Relaxed surfaces of CuSi2AlP4 (I-4)

Miller indices refer to the conventional cell with roughly a = 5.3 Å, c = 10.5 Å. A slab's termination, or an adsorbate's site, needn't be the most stable one. Unless it was free, the lattice is the bulk crystal's, which may come from another functional.

A (100) slab (4 Al, 4 Cu, 16 P and 8 Si atoms), relaxed in r2SCAN:
32
Lattice="5.3187 0 0 0 10.4418 0 0 0 24.6957" pbc="T T F"
P 0.949 8.439 7.05
P 4.645 6.826 7.095
Si 2.693 7.726 8.351
Si 0.365 5.248 8.457
Cu 0.368 10.017 8.555
Al 2.099 3.485 8.931
P 3.871 9.239 9.586
P 1.269 1.336 9.658
P 4.216 4.011 9.692
P 1.561 6.488 9.853
Al 0.004 7.876 10.939
Si 2.625 0.039 10.97
Si 5.272 2.552 11.06
Cu 2.763 5.066 11.077
P 3.956 1.24 12.323
P 1.275 3.928 12.34
P 4.022 6.461 12.373
P 1.385 9.149 12.355
Si 2.706 7.773 13.635
Cu 5.215 10.287 13.619
Si 0.034 5.26 13.726
Al 2.656 2.655 13.757
P 1.098 1.267 14.843
P 1.39 6.557 15.038
P 3.762 9.232 15.004
P 4.107 4.018 15.109
Al 0.56 8.706 15.765
Cu 2.291 4.796 16.14
Si 2.295 0.027 16.239
Si 5.285 2.505 16.345
P 3.333 1.605 17.601
P 1.71 3.218 17.646

A (100) slab with H added as an adsorbate (8 Al, 8 Cu, 1 H, 32 P and 16 Si atoms, net moment 0.4 μB), relaxed in r2SCAN with the first 36 atoms held:
65
Lattice="-10.6373 0 0 -5.3187 -10.4418 0 0 0 24.6957" pbc="T T F"
P -11.311 -3.616 5.845
P -5.992 -3.616 5.845
P -9.688 -2.003 5.8
P -4.37 -2.003 5.8
Si -7.944 -2.715 7.101
Si -2.626 -2.715 7.101
Si -10.273 -5.194 7.207
Si -4.954 -5.194 7.207
Cu -10.269 -0.424 7.305
Cu -4.951 -0.424 7.305
Al -13.857 -6.957 7.681
Al -8.538 -6.957 7.681
P -6.766 -1.203 8.336
P -1.447 -1.203 8.336
P -14.687 -9.106 8.408
P -9.368 -9.106 8.408
P -11.74 -6.431 8.442
P -6.422 -6.431 8.442
P -9.076 -3.954 8.603
P -3.757 -3.954 8.603
Si -13.331 -10.402 9.72
Si -8.012 -10.402 9.72
Al -10.634 -2.566 9.689
Al -5.315 -2.566 9.689
Si -10.684 -7.89 9.81
Si -5.365 -7.89 9.81
Cu -13.193 -5.376 9.827
Cu -7.874 -5.376 9.827
P -12 -9.202 11.073
P -6.681 -9.202 11.073
P -9.363 -6.514 11.09
P -4.044 -6.514 11.09
P -11.934 -3.981 11.123
P -6.616 -3.981 11.123
P -9.253 -1.293 11.105
P -3.934 -1.293 11.105
Cu -0.107 -0.12 12.288
Si -7.946 -2.668 12.399
Si -2.56 -2.631 12.404
Cu -5.437 -0.168 12.365
Al -13.314 -7.821 12.521
Al -7.973 -7.795 12.496
Si -10.594 -5.175 12.482
Si -5.274 -5.172 12.47
P -14.842 -9.255 13.58
P -9.496 -9.226 13.572
P -1.389 -1.241 13.749
P -9.263 -3.88 13.794
P -3.906 -3.878 13.768
P -6.876 -1.235 13.761
P -11.821 -6.465 13.862
P -6.497 -6.447 13.865
Al -4.756 -1.753 14.524
Cu -8.319 -5.636 14.831
Cu -2.971 -5.611 14.871
Si -2.948 -0.055 14.924
Si -8.442 -0.134 15.005
Si -10.643 -8.006 15.076
Si -5.315 -7.993 15.062
Al -10.24 -2.074 15.171
P -12.638 -8.921 16.301
P -7.28 -8.892 16.318
P -14.164 -7.27 16.293
P -8.845 -7.266 16.287
H -10.676 -2.657 16.575

A (100) slab with H added as an adsorbate (8 Al, 8 Cu, 1 H, 32 P and 16 Si atoms, net moment 0.5 μB), relaxed in r2SCAN with the first 36 atoms held:
65
Lattice="-10.6373 0 0 -5.3187 -10.4418 0 0 0 24.6957" pbc="T T F"
P -11.311 -3.616 5.845
P -5.992 -3.616 5.845
P -9.688 -2.003 5.8
P -4.37 -2.003 5.8
Si -7.944 -2.715 7.101
Si -2.626 -2.715 7.101
Si -10.273 -5.194 7.207
Si -4.954 -5.194 7.207
Cu -10.269 -0.424 7.305
Cu -4.951 -0.424 7.305
Al -13.857 -6.957 7.681
Al -8.538 -6.957 7.681
P -6.766 -1.203 8.336
P -1.447 -1.203 8.336
P -14.687 -9.106 8.408
P -9.368 -9.106 8.408
P -11.74 -6.431 8.442
P -6.422 -6.431 8.442
P -9.076 -3.954 8.603
P -3.757 -3.954 8.603
Si -13.331 -10.402 9.72
Si -8.012 -10.402 9.72
Al -10.634 -2.566 9.689
Al -5.315 -2.566 9.689
Si -10.684 -7.89 9.81
Si -5.365 -7.89 9.81
Cu -13.193 -5.376 9.827
Cu -7.874 -5.376 9.827
P -12 -9.202 11.073
P -6.681 -9.202 11.073
P -9.363 -6.514 11.09
P -4.044 -6.514 11.09
P -11.934 -3.981 11.123
P -6.616 -3.981 11.123
P -9.253 -1.293 11.105
P -3.934 -1.293 11.105
Si -7.934 -2.662 12.402
Si -2.608 -2.653 12.377
Cu -5.424 -0.154 12.386
Cu -0.094 -0.144 12.366
Al -13.297 -7.793 12.487
Al -7.984 -7.789 12.501
Si -10.588 -5.183 12.45
Si -5.281 -5.191 12.463
P -14.81 -9.199 13.614
P -9.535 -9.171 13.618
P -1.559 -1.207 13.748
P -11.824 -6.434 13.816
P -9.236 -3.935 13.776
P -3.934 -3.87 13.766
P -6.891 -1.212 13.78
P -6.52 -6.429 13.863
Al -10.051 -1.764 14.41
Al -4.756 -1.725 14.481
Cu -8.344 -5.684 14.898
Cu -2.916 -5.527 14.87
Si -8.339 -10.436 15.001
Si -5.42 -8.022 15.051
Si -10.631 -7.884 15.109
Si -8.363 -0.037 15.068
P -14.139 -7.24 16.192
P -12.524 -8.812 16.338
P -7.279 -8.852 16.362
P -8.888 -7.232 16.447
H -3.876 -7.133 17.552

A (100) slab with H added as an adsorbate (8 Al, 8 Cu, 1 H, 32 P and 16 Si atoms, net moment 1 μB), relaxed in r2SCAN with the first 36 atoms held:
65
Lattice="-10.6373 0 0 -5.3187 -10.4418 0 0 0 24.6957" pbc="T T F"
P -11.311 -3.616 5.845
P -5.992 -3.616 5.845
P -9.688 -2.003 5.8
P -4.37 -2.003 5.8
Si -7.944 -2.715 7.101
Si -2.626 -2.715 7.101
Si -10.273 -5.194 7.207
Si -4.954 -5.194 7.207
Cu -10.269 -0.424 7.305
Cu -4.951 -0.424 7.305
Al -13.857 -6.957 7.681
Al -8.538 -6.957 7.681
P -6.766 -1.203 8.336
P -1.447 -1.203 8.336
P -14.687 -9.106 8.408
P -9.368 -9.106 8.408
P -11.74 -6.431 8.442
P -6.422 -6.431 8.442
P -9.076 -3.954 8.603
P -3.757 -3.954 8.603
Si -13.331 -10.402 9.72
Si -8.012 -10.402 9.72
Al -10.634 -2.566 9.689
Al -5.315 -2.566 9.689
Si -10.684 -7.89 9.81
Si -5.365 -7.89 9.81
Cu -13.193 -5.376 9.827
Cu -7.874 -5.376 9.827
P -12 -9.202 11.073
P -6.681 -9.202 11.073
P -9.363 -6.514 11.09
P -4.044 -6.514 11.09
P -11.934 -3.981 11.123
P -6.616 -3.981 11.123
P -9.253 -1.293 11.105
P -3.934 -1.293 11.105
Cu -5.421 -0.151 12.346
Si -7.949 -2.686 12.382
Si -2.589 -2.631 12.416
Cu -0.135 -0.164 12.403
Al -13.251 -7.761 12.45
Al -7.982 -7.808 12.532
Si -10.59 -5.173 12.46
Si -5.292 -5.19 12.475
P -14.756 -9.171 13.502
P -9.56 -9.185 13.625
P -6.881 -1.22 13.707
P -11.867 -6.392 13.81
P -9.246 -3.904 13.805
P -3.918 -3.906 13.771
P -6.495 -6.461 13.895
P -1.619 -1.154 13.868
Al -4.832 -1.838 14.508
Al -10.111 -1.734 14.502
Si -13.653 -10.429 14.946
Cu -8.322 -5.699 14.932
Cu -2.974 -5.599 14.919
Si -10.796 -7.954 15.039
Si -5.062 -7.864 15.023
Si -3.282 -0.036 15.156
H -6.114 -8.694 15.707
P -12.572 -8.876 16.312
P -14.091 -7.189 16.442
P -9.213 -7.202 16.429
P -8.232 -9.054 16.941

A (100) slab with H added as an adsorbate (8 Al, 8 Cu, 1 H, 32 P and 16 Si atoms, net moment 1 μB), relaxed in r2SCAN with the first 36 atoms held:
65
Lattice="-10.6373 0 0 -5.3187 -10.4418 0 0 0 24.6957" pbc="T T F"
P -11.311 -3.616 5.845
P -5.992 -3.616 5.845
P -9.688 -2.003 5.8
P -4.37 -2.003 5.8
Si -7.944 -2.715 7.101
Si -2.626 -2.715 7.101
Si -10.273 -5.194 7.207
Si -4.954 -5.194 7.207
Cu -10.269 -0.424 7.305
Cu -4.951 -0.424 7.305
Al -13.857 -6.957 7.681
Al -8.538 -6.957 7.681
P -6.766 -1.203 8.336
P -1.447 -1.203 8.336
P -14.687 -9.106 8.408
P -9.368 -9.106 8.408
P -11.74 -6.431 8.442
P -6.422 -6.431 8.442
P -9.076 -3.954 8.603
P -3.757 -3.954 8.603
Si -13.331 -10.402 9.72
Si -8.012 -10.402 9.72
Al -10.634 -2.566 9.689
Al -5.315 -2.566 9.689
Si -10.684 -7.89 9.81
Si -5.365 -7.89 9.81
Cu -13.193 -5.376 9.827
Cu -7.874 -5.376 9.827
P -12 -9.202 11.073
P -6.681 -9.202 11.073
P -9.363 -6.514 11.09
P -4.044 -6.514 11.09
P -11.934 -3.981 11.123
P -6.616 -3.981 11.123
P -9.253 -1.293 11.105
P -3.934 -1.293 11.105
Si -10.6 -5.196 12.439
Si -7.925 -2.661 12.399
Si -2.633 -2.67 12.37
Cu -5.435 -0.159 12.409
Cu -0.083 -0.13 12.37
Al -13.318 -7.816 12.529
Al -7.978 -7.788 12.509
Si -5.281 -5.179 12.471
P -9.547 -9.148 13.619
P -14.811 -9.258 13.729
P -9.235 -3.952 13.741
P -1.616 -1.184 13.705
P -11.846 -6.398 13.826
P -6.491 -6.448 13.848
P -3.934 -3.871 13.775
P -6.883 -1.234 13.853
Al -10.119 -1.802 14.251
Al -4.725 -1.718 14.52
Cu -8.288 -5.645 14.886
Cu -3.001 -5.589 14.872
Si -8.328 -10.383 15.01
Si -5.289 -7.903 15.138
Si -10.589 -7.807 15.102
Si -13.387 -10.216 15.155
H -8.808 -0.634 16.135
P -7.24 -8.809 16.361
P -12.419 -8.587 16.394
P -8.836 -7.186 16.432
P -14.185 -7.107 16.43

A (100) slab (8 Al, 8 Cu, 32 P and 16 Si atoms), relaxed in r2SCAN with the first 36 atoms held:
64
Lattice="-10.6373 0 0 -5.3187 -10.4418 0 0 0 24.6957" pbc="T T F"
P -11.311 -3.616 5.845
P -5.992 -3.616 5.845
P -9.688 -2.003 5.8
P -4.37 -2.003 5.8
Si -7.944 -2.715 7.101
Si -2.626 -2.715 7.101
Si -10.273 -5.194 7.207
Si -4.954 -5.194 7.207
Cu -10.269 -0.424 7.305
Cu -4.951 -0.424 7.305
Al -13.857 -6.957 7.681
Al -8.538 -6.957 7.681
P -6.766 -1.203 8.336
P -1.447 -1.203 8.336
P -14.687 -9.106 8.408
P -9.368 -9.106 8.408
P -11.74 -6.431 8.442
P -6.422 -6.431 8.442
P -9.076 -3.954 8.603
P -3.757 -3.954 8.603
Si -13.331 -10.402 9.72
Si -8.012 -10.402 9.72
Al -10.634 -2.566 9.689
Al -5.315 -2.566 9.689
Si -10.684 -7.89 9.81
Si -5.365 -7.89 9.81
Cu -13.193 -5.376 9.827
Cu -7.874 -5.376 9.827
P -12 -9.202 11.073
P -6.681 -9.202 11.073
P -9.363 -6.514 11.09
P -4.044 -6.514 11.09
P -11.934 -3.981 11.123
P -6.616 -3.981 11.123
P -9.253 -1.293 11.105
P -3.934 -1.293 11.105
Si -7.932 -2.669 12.386
Si -2.615 -2.669 12.386
Cu -5.422 -0.156 12.369
Cu -0.105 -0.156 12.368
Al -13.3 -7.786 12.507
Al -7.981 -7.786 12.506
Si -10.604 -5.183 12.477
Si -5.285 -5.182 12.477
P -14.859 -9.175 13.591
P -9.539 -9.175 13.592
P -9.246 -3.887 13.789
P -3.929 -3.886 13.79
P -6.873 -1.212 13.754
P -1.559 -1.21 13.755
P -11.85 -6.425 13.86
P -6.53 -6.426 13.86
Al -10.077 -1.738 14.511
Al -4.758 -1.736 14.519
Cu -8.346 -5.649 14.892
Cu -3.029 -5.648 14.892
Si -13.661 -10.416 14.986
Si -8.343 -10.414 14.99
Si -10.67 -7.937 15.095
Si -5.35 -7.937 15.096
P -12.621 -8.84 16.348
P -7.303 -8.839 16.351
P -14.244 -7.227 16.399
P -8.928 -7.226 16.4

A (100) slab (8 Al, 8 Cu, 32 P and 16 Si atoms), relaxed in HSE06+D4 with the first 36 atoms held:
64
Lattice="-10.6373 0 0 -5.3187 -10.4418 0 0 0 24.6957" pbc="T T F"
P -11.311 -3.616 5.845
P -5.992 -3.616 5.845
P -9.688 -2.003 5.8
P -4.37 -2.003 5.8
Si -7.944 -2.715 7.101
Si -2.626 -2.715 7.101
Si -10.273 -5.194 7.207
Si -4.954 -5.194 7.207
Cu -10.269 -0.424 7.305
Cu -4.951 -0.424 7.305
Al -13.857 -6.957 7.681
Al -8.538 -6.957 7.681
P -6.766 -1.203 8.336
P -1.447 -1.203 8.336
P -14.687 -9.106 8.408
P -9.368 -9.106 8.408
P -11.74 -6.431 8.442
P -6.422 -6.431 8.442
P -9.076 -3.954 8.603
P -3.757 -3.954 8.603
Si -13.331 -10.402 9.72
Si -8.012 -10.402 9.72
Al -10.634 -2.566 9.689
Al -5.315 -2.566 9.689
Si -10.684 -7.89 9.81
Si -5.365 -7.89 9.81
Cu -13.193 -5.376 9.827
Cu -7.874 -5.376 9.827
P -12 -9.202 11.073
P -6.681 -9.202 11.073
P -9.363 -6.514 11.09
P -4.044 -6.514 11.09
P -11.934 -3.981 11.123
P -6.616 -3.981 11.123
P -9.253 -1.293 11.105
P -3.934 -1.293 11.105
Cu -5.448 -0.172 12.334
Cu -0.13 -0.172 12.334
Si -10.6 -5.18 12.45
Si -5.282 -5.18 12.45
Si -7.935 -2.673 12.354
Si -2.616 -2.673 12.354
Al -13.288 -7.779 12.487
Al -7.97 -7.779 12.487
P -14.856 -9.174 13.519
P -9.537 -9.174 13.519
P -9.254 -3.875 13.741
P -3.935 -3.875 13.741
P -6.888 -1.235 13.73
P -1.569 -1.235 13.73
P -11.835 -6.427 13.821
P -6.517 -6.427 13.821
Al -10.083 -1.735 14.462
Al -4.764 -1.735 14.462
Si -13.669 -10.41 14.91
Si -8.35 -10.41 14.91
Cu -8.35 -5.644 14.859
Cu -3.031 -5.644 14.859
Si -10.671 -7.961 15.021
Si -5.353 -7.961 15.021
P -12.621 -8.857 16.254
P -7.302 -8.857 16.254
P -14.259 -7.28 16.335
P -8.94 -7.28 16.335

A (100) slab with H added as an adsorbate (8 Al, 8 Cu, 1 H, 32 P and 16 Si atoms, net moment 1 μB), relaxed in HSE06+D4 with the first 36 atoms held:
65
Lattice="-10.6373 0 0 -5.3187 -10.4418 0 0 0 24.6957" pbc="T T F"
P -11.311 -3.616 5.845
P -5.992 -3.616 5.845
P -9.688 -2.003 5.8
P -4.37 -2.003 5.8
Si -7.944 -2.715 7.101
Si -2.626 -2.715 7.101
Si -10.273 -5.194 7.207
Si -4.954 -5.194 7.207
Cu -10.269 -0.424 7.305
Cu -4.951 -0.424 7.305
Al -13.857 -6.957 7.681
Al -8.538 -6.957 7.681
P -6.766 -1.203 8.336
P -1.447 -1.203 8.336
P -14.687 -9.106 8.408
P -9.368 -9.106 8.408
P -11.74 -6.431 8.442
P -6.422 -6.431 8.442
P -9.076 -3.954 8.603
P -3.757 -3.954 8.603
Si -13.331 -10.402 9.72
Si -8.012 -10.402 9.72
Al -10.634 -2.566 9.689
Al -5.315 -2.566 9.689
Si -10.684 -7.89 9.81
Si -5.365 -7.89 9.81
Cu -13.193 -5.376 9.827
Cu -7.874 -5.376 9.827
P -12 -9.202 11.073
P -6.681 -9.202 11.073
P -9.363 -6.514 11.09
P -4.044 -6.514 11.09
P -11.934 -3.981 11.123
P -6.616 -3.981 11.123
P -9.253 -1.293 11.105
P -3.934 -1.293 11.105
Cu -5.461 -0.179 12.339
Cu -0.133 -0.156 12.261
Si -10.587 -5.169 12.449
Si -5.272 -5.176 12.441
Si -7.957 -2.68 12.372
Si -2.567 -2.63 12.368
Al -13.31 -7.818 12.485
Al -7.958 -7.778 12.47
P -14.848 -9.254 13.505
P -9.491 -9.211 13.507
P -3.921 -3.853 13.716
P -6.895 -1.255 13.738
P -1.413 -1.262 13.728
P -11.813 -6.477 13.803
P -6.493 -6.435 13.835
P -9.267 -3.887 13.759
Al -4.763 -1.736 14.454
Cu -8.354 -5.671 14.824
Cu -2.9 -5.519 14.856
Si -8.47 -0.145 14.928
Si -2.957 -0.044 14.851
Si -5.404 -8.066 14.961
Si -10.605 -7.986 15.008
Al -10.256 -2.089 15.114
P -14.15 -7.329 16.094
P -12.643 -8.925 16.154
P -7.283 -8.922 16.242
P -8.89 -7.31 16.32
H -10.66 -2.654 16.534

A (100) slab with H added as an adsorbate (8 Al, 8 Cu, 1 H, 32 P and 16 Si atoms, net moment 1 μB), relaxed in HSE06+D4 with the first 36 atoms held:
65
Lattice="-10.6373 0 0 -5.3187 -10.4418 0 0 0 24.6957" pbc="T T F"
P -11.311 -3.616 5.845
P -5.992 -3.616 5.845
P -9.688 -2.003 5.8
P -4.37 -2.003 5.8
Si -7.944 -2.715 7.101
Si -2.626 -2.715 7.101
Si -10.273 -5.194 7.207
Si -4.954 -5.194 7.207
Cu -10.269 -0.424 7.305
Cu -4.951 -0.424 7.305
Al -13.857 -6.957 7.681
Al -8.538 -6.957 7.681
P -6.766 -1.203 8.336
P -1.447 -1.203 8.336
P -14.687 -9.106 8.408
P -9.368 -9.106 8.408
P -11.74 -6.431 8.442
P -6.422 -6.431 8.442
P -9.076 -3.954 8.603
P -3.757 -3.954 8.603
Si -13.331 -10.402 9.72
Si -8.012 -10.402 9.72
Al -10.634 -2.566 9.689
Al -5.315 -2.566 9.689
Si -10.684 -7.89 9.81
Si -5.365 -7.89 9.81
Cu -13.193 -5.376 9.827
Cu -7.874 -5.376 9.827
P -12 -9.202 11.073
P -6.681 -9.202 11.073
P -9.363 -6.514 11.09
P -4.044 -6.514 11.09
P -11.934 -3.981 11.123
P -6.616 -3.981 11.123
P -9.253 -1.293 11.105
P -3.934 -1.293 11.105
Si -2.614 -2.659 12.347
Cu -0.113 -0.149 12.333
Si -10.583 -5.177 12.423
Si -5.275 -5.181 12.438
Si -7.934 -2.666 12.376
Cu -5.454 -0.171 12.359
Al -13.288 -7.79 12.473
Al -7.97 -7.779 12.483
P -9.529 -9.169 13.55
P -14.788 -9.215 13.567
P -9.247 -3.927 13.727
P -3.945 -3.853 13.721
P -1.571 -1.232 13.716
P -11.81 -6.432 13.776
P -6.496 -6.428 13.828
P -6.913 -1.235 13.769
Al -10.058 -1.768 14.365
Al -4.774 -1.725 14.44
Cu -2.904 -5.5 14.839
Cu -8.333 -5.668 14.865
Si -3.029 0.001 14.924
Si -5.402 -8.037 14.978
Si -10.623 -7.896 15.039
Si -8.375 -0.051 15.047
P -14.131 -7.275 16.122
P -12.496 -8.809 16.247
P -7.269 -8.882 16.263
P -8.877 -7.285 16.374
H -3.86 -7.17 17.483
